Relaxed surfaces of Y8C5 (C2/m)

Miller indices refer to the conventional cell with roughly a = 12.2 Å, b = 7.2 Å, c = 8.6 Å, beta = 133.8°. A slab's termination, or an adsorbate's site, needn't be the most stable one. Unless it was free, the lattice is the bulk crystal's, which may come from another functional.

A (20-1) slab (20 C and 32 Y atoms), relaxed in RPBE:
52
Lattice="7.244 0 0 -0.0542 12.5155 0 0 0 27.5573" pbc="T T F"
Y -0.004 2.484 9.106
Y 3.648 2.179 9.309
Y 1.848 5.422 9.356
Y 5.401 5.412 9.447
Y 0.004 8.443 9.495
Y 3.595 8.462 9.473
Y 5.438 11.516 9.506
Y 1.762 11.511 9.6
C 0.03 0.642 10.293
C 1.872 3.329 10.38
C 5.399 3.307 10.491
C 3.676 0.111 10.629
C 5.401 9.398 10.636
C 0.034 6.366 10.65
C 3.586 6.39 10.686
C 1.843 9.379 10.794
C -0.048 12.102 11.17
Y 5.47 1.21 11.954
Y 1.807 1.314 12.012
Y 0.078 4.237 12.034
Y 3.557 4.21 12.078
Y 1.815 7.348 12.14
Y 5.375 7.426 12.224
Y 3.667 10.507 12.256
Y 7.146 10.22 12.373
C 1.826 3.297 13.648
C 5.204 9.31 13.909
Y 7.128 2.387 15.184
Y 3.362 2.1 15.301
Y 1.655 5.182 15.334
Y 5.215 5.26 15.418
Y 3.473 8.398 15.479
Y 6.952 8.371 15.523
Y 5.223 11.293 15.545
Y 1.559 11.398 15.603
C 7.078 0.505 16.387
C 5.186 3.229 16.763
C 1.629 3.21 16.921
C 3.444 6.217 16.871
C 6.996 6.241 16.907
C 3.354 12.496 16.928
C 1.63 9.3 17.066
C 5.158 9.278 17.177
C 7 11.966 17.265
Y 5.268 1.097 17.957
Y 1.592 1.092 18.052
Y 3.435 4.145 18.084
Y 7.025 4.164 18.062
Y 1.629 7.196 18.111
Y 5.182 7.185 18.202
Y 3.381 10.428 18.248
Y 7.034 10.123 18.452

A (20-1) slab with N added as an adsorbate (20 C, 1 N and 32 Y atoms), relaxed in RPBE with the first 35 atoms held:
53
Lattice="7.244 0 0 -0.0542 12.5155 0 0 0 27.5573" pbc="T T F"
Y -0.004 2.484 7.856
Y 3.648 2.179 8.059
Y 1.848 5.422 8.106
Y 5.401 5.412 8.197
Y 0.004 8.443 8.245
Y 3.595 8.462 8.223
Y 5.438 11.516 8.256
Y 1.762 11.511 8.35
C 0.03 0.642 9.043
C 1.872 3.329 9.13
C 5.399 3.307 9.241
C 3.676 0.111 9.379
C 0.034 6.366 9.4
C 3.586 6.39 9.436
C 5.401 9.398 9.386
C 1.843 9.379 9.544
C -0.048 12.102 9.92
Y 5.47 1.21 10.704
Y 1.807 1.314 10.762
Y 0.078 4.237 10.784
Y 3.557 4.21 10.828
Y 1.815 7.348 10.89
Y 5.375 7.426 10.974
Y 3.667 10.507 11.006
Y 7.146 10.22 11.123
C 1.826 3.297 12.398
C 5.204 9.31 12.659
Y 7.128 2.387 13.934
Y 3.362 2.1 14.051
Y 1.655 5.182 14.084
Y 5.215 5.26 14.168
Y 3.473 8.398 14.229
Y 6.952 8.371 14.273
Y 5.223 11.293 14.295
Y 1.559 11.398 14.353
C 7.081 0.469 15.134
C 5.237 3.248 15.449
C 3.379 12.368 15.511
C 1.557 3.242 15.626
C 6.997 6.245 15.631
C 3.449 6.279 15.569
C 1.616 9.296 15.802
C 5.177 9.281 15.926
C 7.013 11.977 16.037
Y 5.151 1.11 16.798
Y 7.009 4.171 16.777
Y 1.647 7.184 16.836
Y 1.734 1.119 16.903
Y 3.421 3.981 16.94
Y 5.169 7.181 16.93
Y 3.383 10.428 16.975
Y 7.04 10.11 17.225
N 3.474 1.984 17.856

A (20-1) slab with N added as an adsorbate (20 C, 1 N and 32 Y atoms), relaxed in RPBE with the first 35 atoms held:
53
Lattice="7.244 0 0 -0.0542 12.5155 0 0 0 27.5573" pbc="T T F"
Y -0.004 2.484 7.856
Y 3.648 2.179 8.059
Y 1.848 5.422 8.106
Y 5.401 5.412 8.197
Y 0.004 8.443 8.245
Y 3.595 8.462 8.223
Y 5.438 11.516 8.256
Y 1.762 11.511 8.35
C 0.03 0.642 9.043
C 1.872 3.329 9.13
C 5.399 3.307 9.241
C 3.676 0.111 9.379
C 0.034 6.366 9.4
C 3.586 6.39 9.436
C 5.401 9.398 9.386
C 1.843 9.379 9.544
C -0.048 12.102 9.92
Y 5.47 1.21 10.704
Y 1.807 1.314 10.762
Y 0.078 4.237 10.784
Y 3.557 4.21 10.828
Y 1.815 7.348 10.89
Y 5.375 7.426 10.974
Y 3.667 10.507 11.006
Y 7.146 10.22 11.123
C 1.826 3.297 12.398
C 5.204 9.31 12.659
Y 7.128 2.387 13.934
Y 3.362 2.1 14.051
Y 1.655 5.182 14.084
Y 5.215 5.26 14.168
Y 3.473 8.398 14.229
Y 6.952 8.371 14.273
Y 5.223 11.293 14.295
Y 1.559 11.398 14.353
C 7.065 0.51 15.12
C 5.19 3.247 15.509
C 3.416 0.027 15.646
C 3.409 6.189 15.591
C 7.045 6.211 15.613
C 1.627 3.199 15.659
C 1.64 9.275 15.788
C 5.188 9.274 15.894
C 7.019 11.994 16.024
Y 5.277 1.108 16.686
Y 1.601 1.092 16.796
Y 3.423 4.13 16.826
Y 7.04 4.156 16.803
Y 1.642 7.176 16.834
Y 5.198 7.081 16.984
Y 3.333 10.477 17.023
Y 7.08 10.15 17.228
N 5.072 9.213 17.419

A (20-1) slab with O added as an adsorbate (20 C, 1 O and 32 Y atoms), relaxed in r2SCAN with the first 35 atoms held:
53
Lattice="7.1891 0 0 -0.0623 12.4158 0 0 0 27.4798" pbc="T T F"
Y -0.009 2.462 7.846
Y 3.62 2.162 8.044
Y 1.832 5.382 8.094
Y 5.353 5.369 8.189
Y 0.002 8.372 8.231
Y 3.56 8.397 8.21
Y 5.393 11.434 8.246
Y 1.733 11.425 8.343
C 0.027 0.641 9.037
C 1.858 3.306 9.11
C 5.353 3.283 9.231
C 3.646 0.116 9.373
C 0.03 6.315 9.392
C 3.554 6.341 9.425
C 5.356 9.319 9.361
C 1.823 9.302 9.53
C -0.058 12.004 9.905
Y 5.43 1.197 10.684
Y 1.786 1.296 10.737
Y 0.07 4.2 10.757
Y 3.53 4.179 10.804
Y 1.798 7.289 10.87
Y 5.326 7.365 10.949
Y 3.629 10.433 10.981
Y 7.087 10.134 11.096
C 1.812 3.271 12.359
C 5.148 9.24 12.621
Y 7.062 2.377 13.884
Y 3.331 2.078 13.998
Y 1.634 5.146 14.031
Y 5.162 5.222 14.11
Y 3.43 8.333 14.176
Y 6.89 8.312 14.223
Y 5.174 11.216 14.243
Y 1.53 11.314 14.296
C 7.019 0.497 15.096
C 5.161 3.216 15.422
C 3.408 6.211 15.521
C 3.333 12.298 15.51
C 1.57 3.209 15.582
C 6.931 6.192 15.56
C 1.591 9.222 15.734
C 5.12 9.203 15.866
C 6.941 11.896 15.978
Y 5.111 1.11 16.74
Y 6.958 4.136 16.716
Y 1.699 1.117 16.829
Y 3.389 3.973 16.846
Y 1.621 7.123 16.773
Y 5.118 7.114 16.867
Y 3.34 10.324 16.912
Y 6.971 10.044 17.151
O 3.433 1.988 17.788

A (20-1) slab with H added as an adsorbate (20 C, 1 H and 32 Y atoms), relaxed in RPBE with the first 35 atoms held:
53
Lattice="7.244 0 0 -0.0542 12.5155 0 0 0 27.5573" pbc="T T F"
Y -0.004 2.484 7.856
Y 3.648 2.179 8.059
Y 1.848 5.422 8.106
Y 5.401 5.412 8.197
Y 0.004 8.443 8.245
Y 3.595 8.462 8.223
Y 5.438 11.516 8.256
Y 1.762 11.511 8.35
C 0.03 0.642 9.043
C 1.872 3.329 9.13
C 5.399 3.307 9.241
C 3.676 0.111 9.379
C 0.034 6.366 9.4
C 3.586 6.39 9.436
C 5.401 9.398 9.386
C 1.843 9.379 9.544
C -0.048 12.102 9.92
Y 5.47 1.21 10.704
Y 1.807 1.314 10.762
Y 0.078 4.237 10.784
Y 3.557 4.21 10.828
Y 1.815 7.348 10.89
Y 5.375 7.426 10.974
Y 3.667 10.507 11.006
Y 7.146 10.22 11.123
C 1.826 3.297 12.398
C 5.204 9.31 12.659
Y 7.128 2.387 13.934
Y 3.362 2.1 14.051
Y 1.655 5.182 14.084
Y 5.215 5.26 14.168
Y 3.473 8.398 14.229
Y 6.952 8.371 14.273
Y 5.223 11.293 14.295
Y 1.559 11.398 14.353
C 7.076 0.504 15.137
C 5.18 3.233 15.502
C 1.645 3.219 15.648
C 3.442 6.215 15.612
C 3.353 12.452 15.641
C 6.993 6.257 15.653
C 1.627 9.295 15.808
C 5.158 9.274 15.923
C 6.997 11.958 16.006
Y 5.293 1.106 16.735
Y 1.56 1.109 16.828
Y 7.028 4.101 16.825
Y 3.431 4.157 16.82
Y 1.621 7.189 16.855
Y 5.188 7.178 16.948
Y 3.38 10.441 16.993
Y 7.034 10.111 17.19
H 7.006 2.047 17.913

A (20-1) slab with H added as an adsorbate (20 C, 1 H and 32 Y atoms), relaxed in RPBE with the first 35 atoms held:
53
Lattice="7.244 0 0 -0.0542 12.5155 0 0 0 27.5573" pbc="T T F"
Y -0.004 2.484 7.856
Y 3.648 2.179 8.059
Y 1.848 5.422 8.106
Y 5.401 5.412 8.197
Y 0.004 8.443 8.245
Y 3.595 8.462 8.223
Y 5.438 11.516 8.256
Y 1.762 11.511 8.35
C 0.03 0.642 9.043
C 1.872 3.329 9.13
C 5.399 3.307 9.241
C 3.676 0.111 9.379
C 0.034 6.366 9.4
C 3.586 6.39 9.436
C 5.401 9.398 9.386
C 1.843 9.379 9.544
C -0.048 12.102 9.92
Y 5.47 1.21 10.704
Y 1.807 1.314 10.762
Y 0.078 4.237 10.784
Y 3.557 4.21 10.828
Y 1.815 7.348 10.89
Y 5.375 7.426 10.974
Y 3.667 10.507 11.006
Y 7.146 10.22 11.123
C 1.826 3.297 12.398
C 5.204 9.31 12.659
Y 7.128 2.387 13.934
Y 3.362 2.1 14.051
Y 1.655 5.182 14.084
Y 5.215 5.26 14.168
Y 3.473 8.398 14.229
Y 6.952 8.371 14.273
Y 5.223 11.293 14.295
Y 1.559 11.398 14.353
C 7.076 0.509 15.144
C 5.188 3.232 15.521
C 3.437 6.223 15.461
C 1.629 3.218 15.681
C 6.988 6.239 15.681
C 3.355 12.491 15.667
C 1.634 9.296 15.826
C 5.145 9.274 15.94
C 6.999 11.964 16.015
Y 5.262 1.106 16.711
Y 1.597 1.099 16.804
Y 7.022 4.144 16.814
Y 3.431 4.224 16.843
Y 1.677 7.164 16.878
Y 5.12 7.154 16.957
Y 3.376 10.452 16.996
Y 7.029 10.105 17.196
H 3.361 6.162 18.189

A (20-1) slab with OH added as an adsorbate (20 C, 1 H, 1 O and 32 Y atoms), relaxed in RPBE with the first 35 atoms held:
54
Lattice="7.244 0 0 -0.0542 12.5155 0 0 0 27.5573" pbc="T T F"
Y -0.004 2.484 7.856
Y 3.648 2.179 8.059
Y 1.848 5.422 8.106
Y 5.401 5.412 8.197
Y 0.004 8.443 8.245
Y 3.595 8.462 8.223
Y 5.438 11.516 8.256
Y 1.762 11.511 8.35
C 0.03 0.642 9.043
C 1.872 3.329 9.13
C 5.399 3.307 9.241
C 3.676 0.111 9.379
C 0.034 6.366 9.4
C 3.586 6.39 9.436
C 5.401 9.398 9.386
C 1.843 9.379 9.544
C -0.048 12.102 9.92
Y 5.47 1.21 10.704
Y 1.807 1.314 10.762
Y 0.078 4.237 10.784
Y 3.557 4.21 10.828
Y 1.815 7.348 10.89
Y 5.375 7.426 10.974
Y 3.667 10.507 11.006
Y 7.146 10.22 11.123
C 1.826 3.297 12.398
C 5.204 9.31 12.659
Y 7.128 2.387 13.934
Y 3.362 2.1 14.051
Y 1.655 5.182 14.084
Y 5.215 5.26 14.168
Y 3.473 8.398 14.229
Y 6.952 8.371 14.273
Y 5.223 11.293 14.295
Y 1.559 11.398 14.353
C 7.079 0.509 15.155
C 5.186 3.225 15.507
C 3.446 6.241 15.604
C 6.997 6.234 15.641
C 3.364 12.451 15.639
C 1.629 3.21 15.651
C 1.624 9.301 15.804
C 5.168 9.278 15.921
C 7.002 11.994 16.044
Y 5.203 1.103 16.778
Y 7.033 4.158 16.788
Y 1.671 1.108 16.863
Y 3.431 4.082 16.863
Y 1.639 7.185 16.853
Y 5.177 7.175 16.944
Y 3.383 10.401 16.989
Y 7.034 10.128 17.21
O 3.467 2.028 18.17
H 3.507 2.028 19.139

A (20-1) slab with OH added as an adsorbate (20 C, 1 H, 1 O and 32 Y atoms), relaxed in RPBE with the first 35 atoms held:
54
Lattice="7.244 0 0 -0.0542 12.5155 0 0 0 27.5573" pbc="T T F"
Y -0.004 2.484 7.856
Y 3.648 2.179 8.059
Y 1.848 5.422 8.106
Y 5.401 5.412 8.197
Y 0.004 8.443 8.245
Y 3.595 8.462 8.223
Y 5.438 11.516 8.256
Y 1.762 11.511 8.35
C 0.03 0.642 9.043
C 1.872 3.329 9.13
C 5.399 3.307 9.241
C 3.676 0.111 9.379
C 0.034 6.366 9.4
C 3.586 6.39 9.436
C 5.401 9.398 9.386
C 1.843 9.379 9.544
C -0.048 12.102 9.92
Y 5.47 1.21 10.704
Y 1.807 1.314 10.762
Y 0.078 4.237 10.784
Y 3.557 4.21 10.828
Y 1.815 7.348 10.89
Y 5.375 7.426 10.974
Y 3.667 10.507 11.006
Y 7.146 10.22 11.123
C 1.826 3.297 12.398
C 5.204 9.31 12.659
Y 7.128 2.387 13.934
Y 3.362 2.1 14.051
Y 1.655 5.182 14.084
Y 5.215 5.26 14.168
Y 3.473 8.398 14.229
Y 6.952 8.371 14.273
Y 5.223 11.293 14.295
Y 1.559 11.398 14.353
C 7.076 0.508 15.139
C 5.19 3.229 15.517
C 3.438 6.221 15.461
C 1.629 3.215 15.678
C 6.993 6.231 15.67
C 3.355 12.495 15.664
C 1.638 9.303 15.824
C 5.145 9.279 15.936
C 7 11.967 16.013
Y 5.262 1.105 16.71
Y 1.598 1.098 16.804
Y 7.02 4.147 16.803
Y 3.431 4.214 16.848
Y 1.666 7.17 16.89
Y 5.135 7.16 16.968
Y 3.377 10.451 16.992
Y 7.031 10.109 17.198
O 3.363 6.171 18.336
H 3.331 6.146 19.306

A (20-1) slab with O added as an adsorbate (20 C, 1 O and 32 Y atoms), relaxed in RPBE with the first 27 atoms held:
53
Lattice="7.244 0 0 -0.0542 12.5155 0 0 0 27.5573" pbc="T T F"
Y -0.004 2.484 7.856
Y 3.648 2.179 8.059
Y 1.848 5.422 8.106
Y 5.401 5.412 8.197
Y 0.004 8.443 8.245
Y 3.595 8.462 8.223
Y 5.438 11.516 8.256
Y 1.762 11.511 8.35
C 0.03 0.642 9.043
C 1.872 3.329 9.13
C 5.399 3.307 9.241
C 3.676 0.111 9.379
C 0.034 6.366 9.4
C 3.586 6.39 9.436
C 5.401 9.398 9.386
C 1.843 9.379 9.544
C -0.048 12.102 9.92
Y 5.47 1.21 10.704
Y 1.807 1.314 10.762
Y 0.078 4.237 10.784
Y 3.557 4.21 10.828
Y 1.815 7.348 10.89
Y 5.375 7.426 10.974
Y 3.667 10.507 11.006
Y 7.146 10.22 11.123
C 1.826 3.297 12.398
C 5.204 9.31 12.659
Y 3.368 2.11 14.009
Y 7.123 2.37 13.961
Y 1.657 5.185 14.102
Y 5.187 5.265 14.188
Y 3.459 8.421 14.224
Y 6.946 8.383 14.277
Y 5.224 11.345 14.339
Y 1.543 11.451 14.396
C 7.069 0.519 15.228
C 5.198 3.246 15.494
C 1.592 3.241 15.643
C 3.434 6.278 15.595
C 6.985 6.251 15.641
C 3.371 12.426 15.607
C 1.608 9.319 15.813
C 5.165 9.297 15.93
C 6.998 12.011 16.116
Y 5.135 1.15 16.846
Y 7.017 4.177 16.785
Y 1.634 7.198 16.849
Y 1.728 1.159 16.924
Y 3.417 4.022 16.916
Y 5.16 7.192 16.939
Y 3.374 10.414 16.994
Y 7.029 10.118 17.24
O 3.457 2.044 17.923

A (20-1) slab with O added as an adsorbate (20 C, 1 O and 32 Y atoms), relaxed in RPBE with the first 27 atoms held:
53
Lattice="7.244 0 0 -0.0542 12.5155 0 0 0 27.5573" pbc="T T F"
Y -0.004 2.484 7.856
Y 3.648 2.179 8.059
Y 1.848 5.422 8.106
Y 5.401 5.412 8.197
Y 0.004 8.443 8.245
Y 3.595 8.462 8.223
Y 5.438 11.516 8.256
Y 1.762 11.511 8.35
C 0.03 0.642 9.043
C 1.872 3.329 9.13
C 5.399 3.307 9.241
C 3.676 0.111 9.379
C 0.034 6.366 9.4
C 3.586 6.39 9.436
C 5.401 9.398 9.386
C 1.843 9.379 9.544
C -0.048 12.102 9.92
Y 5.47 1.21 10.704
Y 1.807 1.314 10.762
Y 0.078 4.237 10.784
Y 3.557 4.21 10.828
Y 1.815 7.348 10.89
Y 5.375 7.426 10.974
Y 3.667 10.507 11.006
Y 7.146 10.22 11.123
C 1.826 3.297 12.398
C 5.204 9.31 12.659
Y 7.121 2.321 13.948
Y 3.352 2.055 14.058
Y 1.648 5.151 14.117
Y 5.211 5.181 14.182
Y 3.49 8.309 14.215
Y 6.937 8.285 14.274
Y 1.552 11.364 14.321
Y 5.199 11.221 14.368
C 7.056 0.445 15.173
C 1.598 9.226 15.414
C 5.173 3.158 15.518
C 3.462 6.143 15.636
C 1.621 3.156 15.667
C 6.976 6.171 15.679
C 3.325 12.446 15.697
C 5.114 9.183 16.002
C 7.009 11.895 16.042
Y 5.244 1.031 16.72
Y 1.576 1.042 16.796
Y 3.424 4.083 16.846
Y 7.02 4.098 16.825
Y 1.64 7.273 16.921
Y 5.181 7.075 16.965
Y 3.225 10.264 17.046
Y 7.125 10.011 17.22
O 1.717 9.096 18.2

A (31-2) slab (20 C and 32 Y atoms), relaxed in r2SCAN with the first 18 atoms held:
52
Lattice="7.1891 0 0 -1.9275 11.1665 0 0 0 28.5451" pbc="T T F"
C -0.18 10.211 11.905
Y 3.628 0.642 12.455
Y -0.105 0.652 12.517
Y -0.062 6.071 12.94
Y 3.394 6.081 13.002
C 5.275 7.679 13.552
C 1.637 7.778 13.76
Y -0.176 9.254 14.12
Y 3.466 9.349 14.124
C 5.324 0.76 14.421
Y 5.255 3.337 14.718
Y 1.708 3.432 14.722
C -0.105 4.908 15.082
C 3.446 5.007 15.29
Y 5.326 6.605 15.84
Y 1.594 6.615 15.903
Y 3.563 0.868 16.325
Y 7.02 0.878 16.387
Y -0.105 3.342 7.441
Y 3.543 2.991 7.815
C 1.764 4.493 8.244
C 5.266 4.551 8.487
Y 3.398 6.04 9.077
C -0.042 1.985 9.191
Y 0.05 6.072 9.162
Y 5.351 0.118 9.546
Y 1.761 0.157 9.632
C 3.566 1.706 9.924
C -0.048 1.504 10.469
Y 5.383 3.311 10.517
Y 1.7 3.447 10.525
C 1.683 6.003 10.983
Y 5.242 8.676 11.335
Y 1.616 8.555 11.364
C 3.389 10.133 11.676
C 1.693 2.477 17.007
C 5.279 2.552 17.168
Y 3.463 4.052 17.514
Y -0.111 4.153 17.484
C -0.187 6.716 17.814
Y 3.377 9.44 18.045
Y -0.225 9.308 18.052
C 1.59 11.046 18.738
C 5.142 11.055 18.766
Y 1.698 1.407 19.174
Y 5.29 1.447 19.257
Y 1.467 6.807 19.647
Y 5.299 6.813 19.603
C 3.372 8.409 20.143
C -0.223 8.486 20.347
Y 1.599 9.849 20.855
Y 5.14 9.835 20.868

A (31-1) slab (30 C and 48 Y atoms), relaxed in r2SCAN with the first 27 atoms held:
78
Lattice="7.1891 0 0 1.7605 11.0863 0 0 0 37.6198" pbc="T T F"
C 0 0 15.4
C 5.386 4.13 16.055
C 1.747 4.281 16.23
Y 1.751 6.694 16.241
Y 5.429 1.701 16.262
Y 1.696 1.754 16.296
Y 5.393 6.66 16.329
Y 3.628 4.145 17.914
Y 7.085 4.198 17.948
Y 1.691 10.326 17.88
C 3.577 1.618 17.98
Y 5.333 10.291 17.969
C 7.127 1.769 18.155
C 5.324 5.899 18.81
C 3.52 10.029 19.465
C 7.071 10.18 19.64
Y 1.768 1.472 19.74
Y 5.315 1.507 19.651
Y 3.563 7.6 19.672
Y 7.02 7.653 19.706
Y 5.255 5.138 21.29
Y 1.763 10.044 21.324
Y 1.708 5.103 21.379
C 1.711 7.517 21.39
Y 5.219 10.097 21.358
C 5.262 7.668 21.565
C 1.698 0.712 22.22
Y 5.355 3.833 7.574
Y 1.74 5.007 8.415
C 7.119 3.819 9
C 3.56 3.747 9.051
Y 3.685 1.418 9.41
Y 7.187 1.52 9.481
Y 5.296 4.206 10.81
C 1.89 1.076 11.019
Y 3.602 9.701 11.05
C 5.469 0.542 11.06
C 5.423 1.914 11.14
Y 7.206 9.397 11.074
Y 1.946 3.64 11.266
C 3.54 5.14 12.232
C 1.862 9.334 12.596
Y 3.683 0.869 12.684
C 5.343 9.411 12.663
Y 7.218 0.791 12.835
Y 1.878 6.896 12.854
Y 5.262 6.978 12.995
Y 3.552 4.378 14.506
Y 7.185 4.392 14.542
C 7.203 6.828 14.542
Y 7.259 9.389 14.481
Y 3.517 9.458 14.489
C 3.568 7.029 14.786
C 7.085 4.766 22.887
Y 3.397 2.433 23.119
Y 7.139 2.351 23.115
C 3.449 4.961 23.1
Y 3.469 7.417 23.081
Y 7.099 7.447 23.104
Y 5.367 4.854 24.662
Y 3.429 10.965 24.711
Y 1.589 4.908 24.769
Y 7.005 10.92 24.872
C 5.263 2.323 24.964
C 1.647 2.421 25.05
C 7.087 6.793 25.387
Y 1.59 8.216 26.323
Y 7.053 2.123 26.548
Y 3.467 2.15 26.533
Y 5.368 7.937 26.629
C 5.264 10.779 26.574
C 8.797 10.798 26.564
Y 3.467 10.481 28.131
Y 7.035 10.544 28.213
C 3.521 8.167 28.432
C 7.039 8.232 28.48
Y 1.701 7.061 29.226
Y 5.251 8.015 29.914

A (201) slab (20 C and 32 Y atoms), relaxed in r2SCAN with the first 24 atoms held:
52
Lattice="7.1579 0 0 3.579 13.5963 0 0 0 25.4801" pbc="T T F"
Y 7.158 0.322 10.542
Y 5.459 7.17 10.564
Y 8.856 7.17 10.564
C 7.158 5.283 10.726
C 5.321 12.275 10.848
C 8.995 12.275 10.848
C 3.579 5.672 10.971
Y 1.88 3.784 11.133
Y 5.277 3.784 11.133
Y 3.579 10.633 11.154
Y 7.158 10.587 11.254
C 7.158 8.184 12.245
Y 7.158 5.78 13.235
Y 3.579 5.734 13.335
Y 5.277 12.583 13.357
Y 9.038 12.583 13.357
C 3.579 10.695 13.519
C 1.837 4.092 13.641
C 5.321 4.092 13.641
C 7.158 11.085 13.763
Y 3.579 2.449 13.947
Y 5.459 9.197 13.925
Y 8.856 9.197 13.925
Y 7.158 2.403 14.047
Y 7.158 8.382 7.579
Y 3.579 8.352 7.743
Y 1.909 1.717 7.877
Y 5.249 1.717 7.877
C 7.158 13.566 8.131
C 7.158 0.185 8.239
C 5.416 6.924 8.156
C 8.9 6.924 8.156
Y 7.158 5.243 8.335
Y 5.348 12.062 8.351
Y 8.968 12.062 8.351
Y 3.579 5.159 8.504
C 3.579 2.816 9.366
Y 3.579 0.375 10.518
C 3.579 13.527 15.118
C 3.579 6.101 15.747
Y 3.579 11.197 15.981
Y 1.882 4.444 16.111
Y 5.276 4.444 16.111
C 3.579 2.51 16.248
Y 7.158 11.123 16.161
C 5.436 9.472 16.319
C 8.88 9.472 16.319
C 7.158 2.793 16.392
Y 1.664 1.13 16.676
Y 5.494 1.13 16.676
Y 3.579 8.03 16.906
Y 7.158 7.996 16.868

A (021) slab (20 C and 32 Y atoms), relaxed in r2SCAN with the first 18 atoms held:
52
Lattice="7.1891 0 0 -0.1669 12.1801 0 0 0 26.8489" pbc="T T F"
C 3.577 3.045 11.831
C 0 0 11.873
C 7.127 3.274 11.863
C -0.105 8.906 11.882
C 3.446 9.135 11.914
Y 5.429 1.647 12.833
Y 1.696 1.705 12.859
Y 1.708 7.791 12.914
Y 5.255 7.736 12.991
Y -0.097 10.51 13.858
Y 3.449 10.454 13.935
Y 3.628 4.361 13.989
Y 7.085 4.418 14.016
C 1.711 9.111 14.935
C 5.386 2.792 14.986
C 1.747 3.02 15.018
C 5.324 6.066 14.976
C 5.262 9.34 14.967
Y 7.014 10.534 7.706
Y 3.488 10.641 7.862
Y 0.066 4.557 8.02
Y 3.373 4.665 8.016
C 5.265 9.48 8.717
C 1.63 9.62 8.785
C 1.731 3.097 8.877
C 5.302 3.455 8.876
C 1.699 6.163 9.133
Y -0.026 7.851 9.609
Y 3.589 1.887 9.672
Y 3.38 7.89 9.667
Y 7.128 1.783 9.849
Y 1.774 4.518 10.917
Y 5.317 4.488 10.943
Y 5.348 10.515 10.916
Y 1.594 10.588 10.959
Y 3.55 1.547 15.932
Y 0.007 1.578 15.906
Y 3.563 7.657 15.889
Y 6.998 7.731 15.933
Y 5.385 4.283 17
Y 1.735 4.178 17.177
Y 1.777 10.356 17.182
Y 5.184 10.395 17.24
C 3.458 12.082 17.716
C 0.022 2.611 17.973
C 3.593 2.969 17.972
C 3.527 8.626 18.064
C -0.108 8.766 18.132
Y 1.951 1.401 18.833
Y 5.258 1.509 18.829
Y 1.669 7.604 18.987
Y 5.332 7.712 19.143

A (31-1) slab (20 C and 32 Y atoms), relaxed in r2SCAN with the first 26 atoms held:
52
Lattice="7.1891 0 0 1.7605 11.0863 0 0 0 30.6262" pbc="T T F"
Y 3.556 4.427 12.678
Y 7.254 9.332 12.712
Y 3.521 9.385 12.746
Y 7.199 4.392 12.767
C 7.202 6.805 12.778
C 3.564 6.956 12.953
C 0 0 13.608
C 5.386 4.13 14.263
C 1.747 4.281 14.438
Y 1.751 6.694 14.449
Y 5.429 1.701 14.47
Y 1.696 1.754 14.504
Y 5.393 6.66 14.538
Y 3.628 4.145 16.122
Y 1.691 10.326 16.088
C 3.577 1.618 16.188
Y 7.085 4.198 16.156
Y 5.333 10.291 16.177
C 7.127 1.769 16.363
C 5.324 5.899 17.018
C 3.52 10.029 17.673
C 7.071 10.18 17.848
Y 1.768 1.472 17.948
Y 5.315 1.507 17.86
Y 3.563 7.6 17.88
Y 7.02 7.653 17.914
Y 3.676 1.545 7.916
Y 7.306 2.507 8.934
Y 3.672 9.827 9.342
Y 7.217 9.876 9.297
C 1.933 1.103 9.361
C 5.424 1.178 9.387
Y 5.69 7.124 10.844
C 1.82 9.445 10.809
Y 1.691 7.055 10.907
C 5.47 9.623 10.945
Y 3.656 1.01 11.078
Y 7.274 0.751 11.373
C 3.745 6.501 11.646
C 3.339 10.484 18.98
Y 5.239 5.148 19.253
Y 1.668 4.889 19.548
C 1.614 7.362 19.681
Y 5.394 9.93 19.719
C 5.264 7.54 19.818
Y 8.584 9.862 19.783
C 7.09 4.721 21.239
C 3.391 4.796 21.265
Y 7.057 7.109 21.329
Y 3.413 7.158 21.285
Y 5.207 3.392 21.692
Y 1.648 4.354 22.71

A (111) slab (15 C and 24 Y atoms), relaxed in r2SCAN:
39
Lattice="7.0643 0 0 -1.5398 11.1191 0 0 0 24.8452" pbc="T T F"
Y -0.125 8.283 7.736
Y 4.173 2.518 8.006
Y 3.737 7.008 8.13
Y 0.726 1.563 8.253
C -0.17 10.44 8.299
C 4.073 4.803 8.443
C 5.741 1.173 9.249
C 5.609 7.532 9.506
Y 5.983 5.107 9.572
Y 1.692 10.806 9.583
C 2.615 2.103 9.732
Y 5.303 10.095 10.004
Y 2.615 4.503 10.264
Y 0.523 7.784 11.236
Y 4.908 2.209 11.289
C 4.804 4.607 11.645
C 0.34 10.272 11.611
Y 4.179 7.028 11.745
Y 1.533 1.546 11.796
C 1.898 6.009 12.423
Y 2.263 10.472 13.049
Y -0.383 4.99 13.1
C 3.456 1.746 13.234
C -1.007 7.411 13.2
Y 3.273 4.234 13.609
Y -1.112 9.81 13.556
Y 1.182 7.515 14.582
Y 5.557 1.923 14.841
C 1.181 9.915 15.113
Y 2.105 1.212 15.262
C 5.251 4.486 15.339
Y 4.877 6.911 15.273
C 5.12 10.845 15.596
C -0.277 7.215 16.402
C 3.966 1.578 16.547
Y 3.071 10.455 16.593
Y 0.059 5.01 16.715
Y -0.377 9.5 16.839
Y 3.921 3.735 17.109

A (110) slab (10 C and 16 Y atoms), relaxed in r2SCAN:
26
Lattice="7.0643 0 0 1.8981 6.934 0 0 0 26.889" pbc="T T F"
Y 2.102 5.151 7.65
Y 1.702 1.491 7.791
C 1.517 3.43 9.031
C 2.436 6.906 9.014
Y 6.915 2.085 10.5
Y 3.277 3.011 10.637
Y 7.741 5.374 10.594
Y 4.111 6.3 10.649
C 5.707 4.151 11.102
C 1.883 1.451 12.032
C 2.592 4.913 12.085
Y 3.844 0.891 13.405
Y 4.818 4.299 13.351
Y 1.492 3.341 13.484
Y 2.417 6.867 13.538
C 4.643 6.253 14.804
C 3.454 2.781 14.857
C 6.693 0.081 15.787
Y 3.124 4.867 16.24
Y 2.059 1.221 16.252
Y 6.558 5.792 16.295
Y 5.485 2.147 16.389
C 3.819 0.802 17.858
C 4.798 4.26 17.875
Y 3.635 2.742 19.098
Y 5.133 6.015 19.239
